Relaxed crystal structures

GaAlS2 (R3m), relaxed in r2SCAN+rVV10:
{"group": "R3m", "cell": {"a": 3.573, "c": 23.408}, "sites": [["Al", "3a", 0, 0, 0], ["Ga", "3a", 0, 0, 0.1066], ["S", "3a", 0, 0, 0.82], ["S", "3a", 0, 0, 0.6231]]}

CuBS2 (R3c), relaxed in r2SCAN+rVV10:
{"group": "R3c", "cell": {"a": 14.573, "c": 6.789}, "sites": [["Cu", "18b", 0.0072, 0.4618, 0.005], ["B", "18b", 0.0273, 0.1289, 0.6255], ["S", "18b", 0.0554, 0.2639, 0.641], ["S", "18b", 0.1409, 0.0297, 0.1229]]}
